Relaxed surfaces of SbMg2N3 (Imm2)

Miller indices refer to the conventional cell with roughly a = 10.2 Å, b = 3.4 Å, c = 4.7 Å. A slab's termination, or an adsorbate's site, needn't be the most stable one. Unless it was free, the lattice is the bulk crystal's, which may come from another functional.

A (100) slab (6 Mg, 9 N and 3 Sb atoms), relaxed in r2SCAN:
18
Lattice="3.3348 0 0 0 4.7979 0 0 0 27.9123" pbc="T T F"
N 1.667 3.581 7.262
Mg 0 4.629 7.325
N 0 1.247 8.859
Sb 1.667 2.478 8.863
N 1.667 3.521 10.531
Mg 0 4.745 10.623
Mg 1.667 2.344 12.227
N 0 1.127 12.32
Sb 0 0.052 13.956
N 1.667 3.624 13.956
N 0 1.127 15.593
Mg 1.667 2.344 15.685
Mg 0 4.745 17.289
N 1.667 3.521 17.381
Sb 1.667 2.478 19.05
N 0 1.247 19.053
N 1.667 3.581 20.65
Mg 0 4.629 20.587

A (011) slab (10 Mg, 15 N and 5 Sb atoms), relaxed in r2SCAN with the first 6 atoms held:
30
Lattice="5.843 0 0 -2.9215 5.0671 0 0 0 26.0036" pbc="T T F"
Mg -0.931 1.729 12.637
Mg 1.99 3.338 12.637
Sb 2.079 0 12.699
N 2.96 1.638 13.311
N 0.038 3.429 13.311
N 0.119 0 13.367
Sb 5.833 0 6.922
Mg 2.9 1.73 7.467
Mg -0.021 3.337 7.467
N 0.93 1.592 7.757
N -1.992 3.475 7.757
N 3.926 0 7.918
Mg 0.973 1.683 9.892
Mg -1.949 3.384 9.892
Sb 4.001 0 9.969
N 4.867 1.661 10.542
N 1.946 3.406 10.542
N 2.039 0 10.62
Sb 0.165 0 15.443
Mg 3.032 1.712 15.408
Mg 0.11 3.355 15.408
N 4.089 0 16.016
N 1.06 1.642 16.037
N -1.861 3.425 16.037
Sb 4.135 0 18.127
Mg 1.26 1.672 18.236
Mg -1.662 3.395 18.236
N -0.721 1.636 18.502
N 2.2 3.431 18.502
N 2.279 0 18.633

A (011) slab (10 Mg, 15 N and 5 Sb atoms), relaxed in r2SCAN with the first 6 atoms held:
30
Lattice="5.843 0 0 -2.9215 5.0671 0 0 0 26.0036" pbc="T T F"
Mg -0.931 1.729 12.637
Mg 1.99 3.338 12.637
Sb 2.079 0 12.699
N 2.96 1.638 13.311
N 0.038 3.429 13.311
N 0.119 0 13.367
Sb 5.835 0 6.922
Mg 2.902 1.73 7.466
Mg -0.02 3.337 7.466
N 0.932 1.592 7.757
N -1.99 3.475 7.757
N 3.928 0 7.918
Mg 0.974 1.683 9.891
Mg -1.948 3.384 9.891
Sb 4.003 0 9.969
N 4.869 1.661 10.542
N 1.947 3.406 10.542
N 2.04 0 10.62
Sb 0.164 0 15.445
Mg 3.024 1.713 15.406
Mg 0.102 3.355 15.406
N 4.085 0 16.014
N 1.055 1.644 16.04
N -1.866 3.423 16.04
Sb 4.096 0 18.124
Mg 1.192 1.686 18.235
Mg -1.73 3.382 18.235
N -0.786 1.636 18.543
N 2.136 3.431 18.543
N 2.217 0 18.57

A (010) slab (14 Mg, 21 N and 7 Sb atoms), relaxed in r2SCAN:
42
Lattice="4.7979 0 0 0 10.1343 0 0 0 24.3243" pbc="T T F"
N 3.473 3.406 7.102
N 3.473 6.728 7.102
N 3.562 0 7.23
Mg 2.488 1.662 7.311
Sb 2.573 5.067 7.305
Mg 2.488 8.473 7.311
Sb 4.785 0 8.74
N 1.094 1.646 8.784
Mg 4.757 3.329 8.808
Mg 4.757 6.805 8.808
N 1.094 8.489 8.784
N 1.198 5.067 8.853
N 3.631 0 10.502
Mg 2.321 1.698 10.485
N 3.507 3.426 10.476
Sb 2.44 5.067 10.523
N 3.507 6.708 10.476
Mg 2.321 8.437 10.485
Sb 0.025 0 12.162
N 1.119 1.637 12.162
Mg 4.723 3.31 12.162
N 1.192 5.067 12.162
Mg 4.723 6.824 12.162
N 1.119 8.497 12.162
N 3.631 0 13.823
Mg 2.321 1.698 13.84
N 3.507 3.426 13.849
Sb 2.44 5.067 13.801
N 3.507 6.708 13.849
Mg 2.321 8.437 13.84
N 1.094 1.646 15.54
Mg 4.757 3.329 15.516
N 1.198 5.067 15.471
Mg 4.757 6.805 15.516
N 1.094 8.489 15.54
Sb 4.785 0 15.585
Mg 2.488 1.662 17.014
Sb 2.573 5.067 17.019
Mg 2.488 8.473 17.014
N 3.562 0 17.095
N 3.473 3.406 17.222
N 3.473 6.728 17.222

A (112) slab (24 Mg, 36 N and 12 Sb atoms), relaxed in r2SCAN with the first 28 atoms held:
72
Lattice="8.216 0 0 2.7071 10.3197 0 0 0 25.8171" pbc="T T F"
Sb 2.677 0.375 11.007
N 4.747 0.371 10.985
N 1.993 5.531 10.985
Sb 8.138 5.535 11.007
N 2.05 2.148 11.553
Mg 8.202 2.241 11.551
N 7.512 7.308 11.553
Mg 5.447 7.4 11.551
Mg 5.447 4.004 12.203
N 7.512 4.091 12.171
Mg 2.693 9.164 12.203
N 4.758 9.251 12.171
Sb 5.384 0.743 12.92
N 7.454 0.739 12.897
Sb 2.629 5.903 12.92
N 4.7 5.898 12.897
N 4.758 2.516 13.466
Mg 2.693 2.608 13.463
N 10.219 7.675 13.466
Mg 8.154 7.768 13.463
Mg 8.154 4.372 14.116
N 2.003 4.459 14.084
Mg 5.4 9.532 14.116
N 7.465 9.619 14.084
N 1.945 1.106 14.81
Sb 8.091 1.11 14.832
Sb 5.336 6.27 14.832
N 7.407 6.266 14.81
Sb 8.321 9.99 6.82
N 10.364 9.968 7.147
N 2.13 4.417 7.53
N 1.784 3.32 7.65
N 4.899 1.322 7.719
Mg 2.976 1.351 7.814
Mg 8.068 6.719 7.936
N 7.553 8.557 8.218
Mg 7.872 3.218 8.464
Mg 5.576 8.504 8.584
Sb 5.329 5.114 8.789
N 7.581 5.136 9.05
Sb 10.838 10.29 9.001
N 2.022 0.033 9.057
Mg 5.457 1.825 9.604
N 4.803 6.908 9.562
N 7.543 1.739 9.68
Mg 2.856 7.095 9.924
N 4.812 3.758 10.168
Mg 8.195 8.831 10.253
N 10.252 8.873 10.256
Mg 2.883 3.706 10.624
N 7.45 2.875 15.391
N 4.705 8.043 15.37
Mg 2.639 8.078 15.408
Mg 5.372 2.941 15.454
Mg 2.669 4.728 16.037
N 4.708 4.821 15.979
N 10.113 9.952 15.964
Mg 8.031 9.941 16.099
N 4.574 1.449 16.57
N 1.818 6.608 16.729
Sb 2.644 1.501 16.839
Sb 7.993 6.659 16.794
Mg 8.228 3.543 17.179
N 1.972 3.294 17.269
N 7.393 8.421 17.277
Mg 5.364 8.501 17.458
Mg 2.741 10.057 17.732
N 1.914 0.033 17.916
N 7.342 5.173 17.876
Mg 5.368 5.359 17.854
N 4.306 6.961 18.494
Sb 2.467 6.52 18.704

A (112) slab (24 Mg, 36 N and 12 Sb atoms), relaxed in r2SCAN with the first 28 atoms held:
72
Lattice="8.216 0 0 2.7071 10.3197 0 0 0 25.8171" pbc="T T F"
Sb 2.677 0.375 11.007
N 4.747 0.371 10.985
N 1.993 5.531 10.985
Sb 8.138 5.535 11.007
N 2.05 2.148 11.553
Mg 8.202 2.241 11.551
N 7.512 7.308 11.553
Mg 5.447 7.4 11.551
Mg 5.447 4.004 12.203
N 7.512 4.091 12.171
Mg 2.693 9.164 12.203
N 4.758 9.251 12.171
Sb 5.384 0.743 12.92
N 7.454 0.739 12.897
Sb 2.629 5.903 12.92
N 4.7 5.898 12.897
N 4.758 2.516 13.466
Mg 2.693 2.608 13.463
N 10.219 7.675 13.466
Mg 8.154 7.768 13.463
Mg 8.154 4.372 14.116
N 2.003 4.459 14.084
Mg 5.4 9.532 14.116
N 7.465 9.619 14.084
N 1.945 1.106 14.81
Sb 8.091 1.11 14.832
Sb 5.336 6.27 14.832
N 7.407 6.266 14.81
Sb 8.32 9.986 6.821
N 10.363 9.963 7.149
N 2.097 4.393 7.405
N 1.751 3.307 7.604
N 4.892 1.317 7.719
Mg 2.967 1.352 7.802
Mg 8.071 6.712 7.929
N 7.554 8.549 8.218
Mg 7.872 3.215 8.465
Mg 5.577 8.504 8.584
Sb 5.336 5.116 8.789
Sb 10.836 10.29 9.003
N 2.022 0.034 9.057
N 7.585 5.134 9.054
Mg 5.454 1.824 9.601
N 4.805 6.908 9.564
N 7.539 1.737 9.683
Mg 2.859 7.097 9.925
N 4.812 3.76 10.166
Mg 8.195 8.829 10.25
N 10.252 8.872 10.258
Mg 2.882 3.706 10.622
N 7.451 2.875 15.391
N 4.706 8.043 15.371
Mg 2.639 8.078 15.406
Mg 5.372 2.94 15.453
Mg 2.668 4.728 16.037
N 4.708 4.821 15.979
N 10.113 9.952 15.964
Mg 8.031 9.943 16.099
N 4.576 1.451 16.57
N 1.819 6.608 16.729
Sb 2.646 1.502 16.836
Sb 7.993 6.661 16.793
Mg 8.226 3.543 17.18
N 1.969 3.292 17.269
N 7.395 8.423 17.28
Mg 5.364 8.5 17.454
Mg 2.737 10.057 17.734
N 1.912 0.033 17.911
N 7.342 5.175 17.875
Mg 5.368 5.358 17.853
N 4.306 6.961 18.492
Sb 2.466 6.519 18.703
